Relaxed structures: amorphous SiO2/HfO2 with an oxide layer of 50% Ho and 50% Sc

Each slab has the added oxide between SiO2 below and HfO2 above. Learned potentials melted, quenched and relaxed it. DFT then relaxed only its middle, for up to 12 steps.

A slab (Hf24Ho4O108Sc4Si24), relaxed in r2SCAN:
164
Lattice="10.5 0 0 0 10.5 0 0 0 29" pbc="T T F"
O 7.371 4.934 5.326
O 4.651 5.591 5.298
O 2.756 3.813 5.535
O 6.246 7.569 5.513
O 1.428 1.684 5.574
O 9.384 2.866 5.568
O 9.777 0.232 5.838
Si 6.162 5.963 5.816
O 4.251 1.66 6
Si 10.389 1.69 6.142
Si 3.29 5.213 6.117
O 2.093 6.323 6.129
O 6.211 10.37 6.139
Si 2.782 2.344 6.222
O 6.855 2.518 6.178
Si 8.045 3.649 6.155
O 8.3 8.687 6.286
O 0.492 8.458 6.476
Si 6.706 8.83 6.459
Si 5.757 1.38 6.614
Si 9.676 9.382 6.722
Si 1.117 7.121 7.168
O 6.214 5.723 7.421
O 8.59 4.231 7.595
O 3.717 4.89 7.647
O 10.267 6.33 7.654
O 10.495 1.789 7.774
O 2.528 2.356 7.841
O 6.161 8.542 7.956
O 5.701 1.542 8.226
O 9.468 9.701 8.292
Si 9.78 4.975 8.42
O 2.06 7.514 8.439
O 0.676 4.146 8.458
Si 5.046 5.304 8.453
Si 1.121 2.605 8.615
O 5.362 4.003 9.317
O 4.83 6.618 9.358
Si 5.88 7.862 9.386
Si 5.677 2.452 9.578
Si 9.931 9.5 9.815
O 9.336 5.177 9.946
O 0.158 8.088 9.872
O 7.262 7.287 10.018
Si 1.635 7.484 10.024
O 1.132 2.35 10.194
O 7.093 2.534 10.338
O 5.201 8.926 10.393
O 0.533 10.452 10.482
O 4.628 1.844 10.684
O 8.609 9.375 10.743
O 1.234 6.077 10.783
O 2.679 8.339 10.91
O 9.211 1.563 11.127
Si 0.323 1.376 11.222
Si 10.194 5.696 11.223
Si 8.103 7.923 11.244
Si 4.097 8.746 11.587
Si 7.754 1.897 11.676
O 9.365 7.014 11.743
O 6.615 0.692 12.032
Si 4.985 1.146 12.1
O 4.181 10.242 12.308
O 9.936 4.809 12.526
O 7.341 7.955 12.628
O 0.752 1.633 12.716
O 4.545 7.752 12.744
O 7.804 2.824 12.997
O 4.907 1.993 13.465
O 1.889 4.124 13.547
Sc 0.176 3.301 13.619
Ho 6.598 9.565 13.771
O 8.692 0.004 13.9
Sc 6.34 3.879 13.931
O 4.501 4.64 13.883
Ho 8.775 6.563 14.015
O 6.802 5.734 14.297
O 10.426 8.198 14.312
Sc 4.886 6.704 14.379
Si 3.02 4.545 14.551
Si 9.415 9.361 14.813
O 2.918 6.102 15.045
O 8.072 8.487 15.267
O 9.875 2.986 15.445
O 5.545 8.317 15.37
O 6.394 0.36 15.537
O 10.121 5.624 15.451
Ho 4.695 1.756 15.701
Sc 1.214 7.132 15.662
Ho 8.368 1.445 15.765
O 6.502 3.145 15.816
O 3.046 3.493 15.821
O 2.57 8.56 16.089
O 9.935 10.201 16.088
Hf 6.41 9.206 16.924
Hf 9.979 4.283 16.981
O 4.525 0.207 17.374
O 1.329 5.389 17.438
O 0.3 7.725 17.38
O 8.134 5.299 17.508
O 7.979 0.157 17.605
O 4.672 2.78 17.613
O 4.688 5.28 17.609
O 8.479 2.784 17.735
Hf 6.448 4.063 17.743
Hf 3.059 9.278 17.763
O 0.91 2.905 17.915
Hf 2.84 3.989 17.879
O 7.877 8.182 17.987
Hf 9.761 9.371 18.02
O 1.231 10.277 17.955
O 5.04 8.25 18.125
Hf 4.678 1.422 19.146
Hf 4.513 6.602 19.11
Hf 8.301 6.599 19.11
Hf 0.997 6.701 19.06
O 2.732 7.776 19.071
Hf 1.304 1.358 19.151
Hf 7.953 1.432 19.163
O 6.411 2.798 19.326
O 2.948 2.601 19.363
O 9.837 0.468 19.535
O 9.927 5.347 19.516
O 6.428 5.686 19.527
O 3.039 0.131 19.629
O 6.338 0.218 19.631
O 2.873 5.321 19.57
O 9.898 7.99 19.6
O 1.15 1.345 21.262
O 4.644 1.343 21.256
O 8.153 1.346 21.254
O 1.15 6.593 21.258
O 4.647 6.594 21.258
O 8.151 6.597 21.256
O 4.645 4.073 21.447
O 8.147 4.075 21.449
O 1.15 9.32 21.45
O 1.148 4.071 21.452
O 4.646 9.322 21.454
O 8.15 9.326 21.45
Hf 2.896 5.192 21.743
Hf 6.396 5.191 21.741
Hf 9.897 5.191 21.742
Hf 2.897 10.441 21.747
Hf 6.398 10.44 21.741
Hf 9.901 10.442 21.743
Hf 1.147 2.607 22.844
Hf 4.646 2.606 22.837
Hf 8.147 2.605 22.837
Hf 1.148 7.856 22.841
Hf 4.647 7.855 22.842
Hf 8.149 7.858 22.838
O 2.899 1.318 23.216
O 6.399 1.316 23.207
O 9.898 1.317 23.213
O 2.897 6.566 23.213
O 6.399 6.567 23.21
O 9.898 6.568 23.21
O 2.897 3.759 23.269
O 6.395 3.756 23.263
O 9.895 3.758 23.267
O 2.896 9.008 23.274
O 6.398 9.008 23.267
O 9.898 9.009 23.268

A slab (Hf24Ho4O108Sc4Si24), relaxed in r2SCAN:
164
Lattice="10.5 0 0 0 10.5 0 0 0 29" pbc="T T F"
O 0.847 8.879 5.108
O 0.932 1.259 5.323
O 0.265 6.257 5.435
O 2.784 7.264 5.45
Si 1.23 7.497 5.878
O 1.045 3.868 6.028
Si 0.783 10.255 5.959
O 8.918 4.305 6.097
O 5.348 8.243 6.06
O 4.71 5.647 6.188
Si 10.377 4.962 6.341
Si 4.135 7.156 6.307
Si 1.398 2.364 6.452
O 9.794 10.191 6.555
O 8.168 1.87 6.678
O 4.761 0.127 6.844
O 2.973 2.084 6.754
O 6.418 3.913 6.875
O 2.071 10.156 6.977
Si 7.937 3.423 7.052
Si 5.804 9.42 7.128
O 7.31 9.97 7.06
Si 8.584 0.428 7.302
Si 3.33 0.616 7.383
Si 5.347 4.935 7.503
O 1.03 7.616 7.507
O 0.608 2.029 7.833
O 10.328 5.417 7.904
O 3.703 7.353 7.866
O 4.253 4.157 8.413
O 5.888 6.121 8.525
O 8.192 3.64 8.625
O 5.713 8.797 8.632
Si 0.256 6.779 8.672
O 9.165 0.664 8.824
Si 4.938 7.411 8.922
O 3.46 0.611 8.991
Si 10.435 1.595 9.248
O 9.504 7.476 9.403
O 1.335 6.301 9.8
O 5.417 2.783 10.046
Si 4.122 3.774 9.978
O 1.067 0.801 10.095
O 9.989 2.832 10.195
Si 8.634 3.736 10.181
Si 2.647 1.167 10.273
O 2.854 2.784 10.35
O 4.791 7.473 10.518
O 8.838 5.26 10.667
O 3.994 5.098 10.874
Si 9.062 6.876 10.882
O 6.515 0.582 11.242
Si 6.247 2.143 11.268
O 7.613 3.078 11.293
Si 1.267 6.158 11.42
O 7.833 7.658 11.484
O 3.173 0.447 11.627
O 10.413 7.01 11.82
Ho 6.283 9.034 11.803
Si 4.313 6.505 11.858
O 2.62 6.924 12.007
O 1.171 4.724 12.108
O 5.298 2.571 12.558
O 4.599 8.024 12.783
O 5.341 5.697 12.853
Ho 2.809 9.11 12.914
Sc 3.624 1.641 13.389
O 4.851 0.055 13.719
O 1.624 0.768 13.794
Ho 6.005 4.09 13.929
O 7.252 9.656 13.855
O 3.409 3.736 14.109
Ho 1.216 4.125 14.07
O 1.325 8.261 14.12
Si 6.264 0.381 14.409
O 6.998 1.845 14.38
O 10.481 2.513 14.928
Si 0.554 0.942 14.991
O 0.219 5.791 14.96
O 9.531 0.255 15.212
O 8.042 4.264 15.183
Si 0.701 7.351 15.225
O 3.887 1.714 15.454
Sc 8.506 2.358 15.609
Hf 8.221 9.206 15.596
Si 3.658 3.271 15.693
O 9.697 7.858 15.697
O 6.499 0.028 16.019
Sc 8.757 5.903 16.027
O 7.21 7.391 16.045
O 5.115 3.959 16.126
O 1.306 0.587 16.381
O 2.296 3.801 16.42
O 1.651 7.315 16.541
O 7.502 2.288 17.549
O 7.537 5.449 17.739
O 7.977 9.392 17.664
O 10.07 5.674 17.806
O 10.087 2.224 17.856
Hf 6.457 7.362 17.889
Hf 6.406 0.453 18.024
Sc 0.958 3.899 17.956
Hf 6.079 3.917 18.006
O 5.053 5.849 18.002
O 5.314 9.113 18.013
O 5.049 2.049 18.055
Hf 0.977 0.65 18.271
O 0.192 9.168 18.296
Hf 1.005 7.198 18.364
O 1.981 2.461 18.897
O 2 5.366 18.859
O 2.745 0.119 19.1
O 2.68 7.698 19.331
Hf 8.817 2.264 19.448
O 7.794 7.447 19.389
Hf 9.029 9.209 19.448
Hf 3.752 1.975 19.542
Hf 8.808 5.559 19.475
Hf 3.778 5.852 19.535
O 7.747 0.482 19.555
Hf 4.028 9.149 19.552
O 7.523 3.868 19.653
O 4.695 3.932 19.795
O 10.133 3.951 19.935
O 5.105 0.4 20.016
O 10.226 0.53 19.988
O 10.197 7.307 20.012
O 5.102 7.41 20.055
O 3.813 2.18 21.638
O 9.06 2.179 21.635
O 3.808 5.672 21.64
O 9.058 5.672 21.642
O 3.812 9.171 21.642
O 9.06 9.169 21.64
O 1.086 2.175 21.835
O 6.337 2.174 21.83
O 1.083 5.674 21.843
O 6.335 5.672 21.837
O 1.086 9.171 21.838
O 6.336 9.172 21.835
Hf 5.224 0.424 22.124
Hf 10.474 0.423 22.122
Hf 5.22 3.923 22.123
Hf 10.471 3.923 22.127
Hf 5.221 7.421 22.124
Hf 10.471 7.423 22.13
Hf 2.558 2.174 23.222
Hf 7.808 2.174 23.219
Hf 2.557 5.672 23.227
Hf 7.806 5.672 23.225
Hf 2.557 9.171 23.225
Hf 7.806 9.171 23.223
O 1.411 0.424 23.648
O 3.851 0.425 23.594
O 6.661 0.425 23.648
O 9.1 0.426 23.589
O 3.849 3.923 23.597
O 6.658 3.922 23.648
O 9.1 3.922 23.599
O 3.848 7.422 23.595
O 9.098 7.423 23.6
O 1.408 3.921 23.654
O 1.408 7.425 23.658
O 6.658 7.423 23.651
